Relaxed crystal structures

LaH2Se2Cl (P21/m), relaxed in r2SCAN:
{"group": "P2_1/m", "cell": {"a": 7.951, "b": 4.525, "c": 8.026, "beta": 115.91}, "sites": [["La", "2e", 0.1589, 0.25, 0.3385], ["H", "2e", 0.276, 0.25, 0.8886], ["H", "2e", 0.5926, 0.25, 0.8714], ["Se", "2e", 0.1061, 0.25, 0.9172], ["Se", "2e", 0.5768, 0.25, 0.6828], ["Cl", "2e", 0.8207, 0.25, 0.4092]]}

LaBiO2Cl2 (P4mm), relaxed in r2SCAN:
{"group": "P4mm", "cell": {"a": 4.016, "c": 7.153}, "sites": [["La", "1a", 0, 0, 0.178], ["Bi", "1b", 0.5, 0.5, 0.8324], ["O", "2c", 0.5, 0, -0.0091], ["Cl", "1b", 0.5, 0.5, 0.3419], ["Cl", "1a", 0, 0, 0.6178]]}

La2BiO4Cl (P4mm), relaxed in r2SCAN:
{"group": "P4mm", "cell": {"a": 4.006, "c": 9.314}, "sites": [["La", "1a", 0, 0, 0], ["La", "1b", 0.5, 0.5, 0.7255], ["Bi", "1b", 0.5, 0.5, 0.2799], ["O", "2c", 0.5, 0, 0.1754], ["O", "2c", 0.5, 0, 0.8505], ["Cl", "1a", 0, 0, 0.5373]]}

LaSbO2Cl2 (Cm), relaxed in r2SCAN:
{"group": "Cm", "cell": {"a": 5.791, "b": 5.749, "c": 7.166, "beta": 87.31}, "sites": [["La", "2a", 0, 0, 0.18], ["Sb", "2a", 0.5901, 0, 0.8404], ["O", "4b", 0.2435, 0.2643, 0.9988], ["Cl", "2a", 0.4757, 0, 0.3458], ["Cl", "2a", 0.9735, 0, 0.6254]]}

LaSb2O4Cl (P4/mmm), relaxed in r2SCAN:
{"group": "P4/mmm", "cell": {"a": 3.856, "c": 9.006}, "sites": [["La", "1a", 0, 0, 0], ["Sb", "2h", 0.5, 0.5, 0.2846], ["O", "4i", 0, 0.5, 0.1727], ["Cl", "1b", 0, 0, 0.5]]}

PbLaO2Cl (I4mm), relaxed in r2SCAN:
{"group": "I4mm", "cell": {"a": 4.054, "c": 12.818}, "sites": [["La", "2a", 0, 0, 0.351], ["Pb", "2a", 0, 0, 0.6657], ["O", "4b", 0, 0.5, 0.2594], ["Cl", "2a", 0, 0, 0.9749]]}

LaBiO2Cl2 (P4mm), relaxed in PBEsol:
{"group": "P4mm", "cell": {"a": 3.986, "c": 7.027}, "sites": [["La", "1a", 0, 0, 0.178], ["Bi", "1b", 0.5, 0.5, 0.8264], ["O", "2c", 0.5, 0, 0.9903], ["Cl", "1b", 0.5, 0.5, 0.3441], ["Cl", "1a", 0, 0, 0.6165]]}

LaBiO2Cl2 (P4/nmm), relaxed in r2SCAN:
{"group": "P4/nmm", "origin": 2, "cell": {"a": 4.002, "c": 14.449}, "sites": [["La", "2c", 0.25, 0.25, 0.0873], ["Bi", "2c", 0.25, 0.25, 0.5841], ["O", "2a", 0.75, 0.25, 0], ["O", "2b", 0.75, 0.25, 0.5], ["Cl", "2c", 0.25, 0.25, 0.3249], ["Cl", "2c", 0.25, 0.25, 0.8171]]}

LaSbO2Cl2 (Pm), relaxed in r2SCAN:
{"group": "Pm", "cell": {"a": 4.077, "b": 3.919, "c": 7.159, "beta": 88.01}, "sites": [["La", "1a", 0, 0, 0.18], ["Sb", "1b", 0.5758, 0.5, 0.8388], ["O", "1a", 0.5108, 0, 0.9872], ["O", "1b", 0.9861, 0.5, 0.9888], ["Cl", "1b", 0.4827, 0.5, 0.3381], ["Cl", "1a", 0.9739, 0, 0.6147]]}

LaBiS2Cl2 (Pmn21), relaxed in r2SCAN:
{"group": "Pmn2_1", "cell": {"a": 4.068, "b": 8.089, "c": 9.852}, "sites": [["La", "2a", 0, 0.9419, 0.15], ["Bi", "2a", 0, 0.3939, 0.3899], ["S", "2a", 0, 0.5776, 0.0581], ["S", "2a", 0, 0.085, 0.4365], ["Cl", "2a", 0, 0.2335, 0.7984], ["Cl", "2a", 0, 0.7903, 0.6634]]}

LaBiO2Cl2 (Pmma), relaxed in r2SCAN:
{"group": "Pmma", "cell": {"a": 5.657, "b": 5.648, "c": 7.278}, "sites": [["La", "2e", 0.25, 0, 0.1901], ["Bi", "2f", 0.25, 0.5, 0.8473], ["O", "4g", 0, 0.2547, 0], ["Cl", "2e", 0.25, 0, 0.6376], ["Cl", "2f", 0.25, 0.5, 0.3542]]}
